Relaxed structures: Fm-3m Ag(110) on Fdd2 Ag2O3(010)

6 cells of Ag(110) on 4 of Ag2O3(010), with [1-1-1] along [001]; the film is strained by +4.8% and +2.4% in the plane and −2.2% along its normal. The learned potential PET-MAD placed the film on the substrate, for up to three pairs of terminations. DFT then relaxed up to 6 Å on each side of the interface, with the rest of the substrate held and the rest of the film rigid, and the same atoms of each slab alone.

The interface (Ag104O84), relaxed in r2SCAN+rVV10:
188
Lattice="-7.2418 0 0 0 -10.4777 0 0 0 46.08" pbc="T T F"
O -4.629 -7.849 6.818
O -1.008 -7.849 6.818
O -6.439 -2.61 6.818
O -2.819 -2.61 6.818
Ag -6.013 -6.54 7.288
Ag -2.392 -6.54 7.288
Ag -4.203 -1.301 7.288
Ag -0.582 -1.301 7.288
O -5.64 -10.454 7.563
O -2.019 -10.454 7.563
O -3.829 -5.215 7.563
O -0.208 -5.215 7.563
Ag -4.445 -9.043 8.38
Ag -0.824 -9.043 8.38
Ag -6.256 -3.804 8.38
Ag -2.635 -3.804 8.38
O -6.669 -7.695 8.965
O -3.048 -7.695 8.965
O -4.859 -2.456 8.965
O -1.238 -2.456 8.965
O -4.042 -10.302 9.974
O -0.421 -10.302 9.974
O -5.853 -5.063 9.974
O -2.232 -5.063 9.974
Ag -3.621 -6.485 10.46
Ag 0 -6.485 10.46
Ag -5.431 -1.246 10.46
Ag -1.811 -1.246 10.46
O -4.884 -7.86 11.085
O -1.263 -7.86 11.085
O -6.694 -2.621 11.085
O -3.073 -2.621 11.085
Ag -3.643 -9.258 11.669
Ag -0.022 -9.258 11.669
Ag -5.453 -4.02 11.669
Ag -1.832 -4.02 11.669
O -4.035 -5.419 12.127
O -0.414 -5.419 12.127
O -5.845 -0.18 12.127
O -2.224 -0.18 12.127
O -6.75 -8.039 13.227
O -3.129 -8.039 13.227
O -4.94 -2.8 13.227
O -1.319 -2.8 13.227
Ag -4.522 -6.622 13.688
Ag -0.901 -6.622 13.688
Ag -6.332 -1.383 13.688
Ag -2.712 -1.383 13.688
O -5.774 -5.239 14.289
O -2.153 -5.239 14.289
O -3.964 0 14.289
O -0.343 0 14.289
Ag -6.332 -9.094 14.891
Ag -2.712 -9.094 14.891
Ag -4.522 -3.855 14.891
Ag -0.901 -3.855 14.891
O -4.94 -7.678 15.352
O -1.319 -7.678 15.352
O -6.75 -2.439 15.352
O -3.129 -2.439 15.352
O -5.845 -10.297 16.451
O -2.224 -10.297 16.451
O -4.035 -5.058 16.451
O -0.414 -5.058 16.451
Ag -5.427 -6.475 16.913
Ag -1.806 -6.475 16.913
Ag -7.238 -1.236 16.913
Ag -3.617 -1.236 16.913
O -6.679 -7.858 17.514
O -3.058 -7.858 17.514
O -4.869 -2.619 17.514
O -1.248 -2.619 17.514
Ag -5.427 -9.242 18.116
Ag -1.806 -9.242 18.116
Ag -7.238 -4.003 18.116
Ag -3.617 -4.003 18.116
O -5.845 -5.419 18.577
O -2.224 -5.419 18.577
O -4.035 -0.18 18.577
O -0.414 -0.18 18.577
O -4.94 -8.039 19.676
O -1.319 -8.039 19.676
O -6.75 -2.8 19.676
O -3.129 -2.8 19.676
Ag -6.332 -6.622 20.137
Ag -2.712 -6.622 20.137
Ag -4.522 -1.383 20.137
Ag -0.901 -1.383 20.137
O -3.964 -5.239 20.739
O -0.343 -5.239 20.739
O -5.774 0 20.739
O -2.153 0 20.739
Ag -4.522 -9.094 21.341
Ag -0.901 -9.094 21.341
Ag -6.332 -3.855 21.341
Ag -2.712 -3.855 21.341
O -6.75 -7.678 21.802
O -3.129 -7.678 21.802
O -4.94 -2.439 21.802
O -1.319 -2.439 21.802
O -4.035 -10.297 22.901
O -0.414 -10.297 22.901
O -5.845 -5.058 22.901
O -2.224 -5.058 22.901
Ag -7.235 -6.453 23.381
Ag -3.618 -6.471 23.383
Ag -5.43 -1.238 23.399
Ag -1.808 -1.245 23.372
O -1.212 -7.887 23.895
O -3.084 -2.627 23.903
O -4.85 -7.866 24.033
O -6.712 -2.611 23.996
Ag -7.216 -9.266 24.524
Ag -3.526 -9.213 24.542
Ag -5.437 -3.992 24.55
Ag -1.827 -3.983 24.559
O -0.405 -5.34 25.043
O -4.049 -5.437 25.053
O -5.88 -0.21 25.11
O -2.218 -0.212 25.074
O -2.8 -7.913 25.992
O -4.866 -2.717 26.007
O -7.02 -8.364 26.303
O -1.838 -3.001 26.373
Ag -4.09 -6.598 26.836
Ag -6.259 -1.429 26.768
Ag -2.742 -1.207 26.833
Ag 0.001 -6.227 26.916
Ag -1.504 -9.103 27.057
Ag -3.598 -3.905 27.088
Ag -5.231 -9.156 27.15
O -3.286 -9.921 27.615
O -5.215 -5.081 27.552
O -0.344 -0.162 27.819
Ag -0.583 -3.783 28.202
O -2.307 -4.958 28.329
O -6.263 -2.452 28.526
O -3.168 -1.854 28.742
O -3.937 -7.234 28.816
O -7.052 -7.16 28.929
Ag -1.849 -7.124 29.167
Ag -6.124 -0.103 29.528
Ag -6.067 -5.317 29.641
Ag -1.224 -1.519 29.646
Ag -3.734 -9.238 29.685
Ag -3.835 -3.735 29.752
Ag -6.15 -8.009 30.804
Ag -1.339 -4.464 30.891
Ag -6.208 -2.748 30.901
Ag -3.788 -1.13 30.922
Ag -1.289 -9.56 30.962
Ag -3.817 -6.264 30.986
Ag -1.366 -7.055 32.249
Ag -6.184 -0.122 32.293
Ag -3.804 -8.87 32.36
Ag -6.217 -5.368 32.357
Ag -3.801 -3.656 32.418
Ag -1.371 -1.867 32.356
Ag -1.375 -9.714 33.748
Ag -6.229 -7.987 33.685
Ag -1.376 -4.505 33.73
Ag -6.215 -2.728 33.731
Ag -3.798 -1.002 33.737
Ag -3.788 -6.26 33.755
Ag -3.796 -8.855 35.149
Ag -1.382 -7.109 35.149
Ag -6.21 -5.362 35.149
Ag -3.796 -3.616 35.149
Ag -1.382 -1.87 35.149
Ag -6.21 -0.124 35.149
Ag -1.378 -9.723 36.523
Ag -6.205 -7.976 36.523
Ag -3.792 -6.23 36.523
Ag -1.378 -4.484 36.523
Ag -6.205 -2.738 36.523
Ag -3.792 -0.991 36.523
Ag -3.796 -8.853 38.019
Ag -1.382 -7.107 38.019
Ag -6.21 -5.361 38.019
Ag -3.796 -3.614 38.019
Ag -1.382 -1.868 38.019
Ag -6.21 -0.122 38.019
Ag -1.383 -9.726 39.255
Ag -6.211 -7.98 39.255
Ag -3.797 -6.233 39.255
Ag -1.383 -4.487 39.255
Ag -6.211 -2.741 39.255
Ag -3.797 -0.995 39.255

The strained slab of Fm-3m Ag(110) alone (Ag48), relaxed in r2SCAN+rVV10:
48
Lattice="-7.2418 0 0 0 -10.4777 0 0 0 23.04" pbc="T T F"
Ag -3.816 -8.859 6.689
Ag -1.402 -7.112 6.689
Ag -6.23 -5.366 6.689
Ag -3.816 -3.62 6.689
Ag -1.402 -1.874 6.689
Ag -6.23 -0.127 6.689
Ag -1.402 -9.732 7.927
Ag -6.23 -7.986 7.926
Ag -3.816 -6.24 7.926
Ag -1.402 -4.494 7.927
Ag -6.23 -2.747 7.927
Ag -3.816 -1.001 7.926
Ag -3.816 -8.861 9.427
Ag -1.403 -7.114 9.427
Ag -6.23 -5.368 9.427
Ag -3.816 -3.622 9.427
Ag -1.403 -1.876 9.427
Ag -6.23 -0.129 9.427
Ag -1.403 -9.735 10.784
Ag -6.231 -7.989 10.784
Ag -3.817 -6.242 10.784
Ag -1.403 -4.496 10.784
Ag -6.231 -2.75 10.784
Ag -3.817 -1.004 10.784
Ag -3.817 -8.862 12.23
Ag -1.403 -7.115 12.23
Ag -6.231 -5.369 12.23
Ag -3.817 -3.623 12.23
Ag -1.403 -1.877 12.23
Ag -6.231 -0.13 12.23
Ag -1.398 -9.729 13.605
Ag -6.226 -7.983 13.605
Ag -3.812 -6.237 13.605
Ag -1.398 -4.49 13.605
Ag -6.226 -2.744 13.605
Ag -3.812 -0.998 13.605
Ag -3.816 -8.86 15.1
Ag -1.402 -7.113 15.1
Ag -6.23 -5.367 15.1
Ag -3.816 -3.621 15.1
Ag -1.402 -1.875 15.1
Ag -6.23 -0.128 15.1
Ag -1.404 -9.732 16.336
Ag -6.232 -7.986 16.336
Ag -3.818 -6.24 16.336
Ag -1.404 -4.494 16.336
Ag -6.232 -2.747 16.336
Ag -3.818 -1.001 16.336
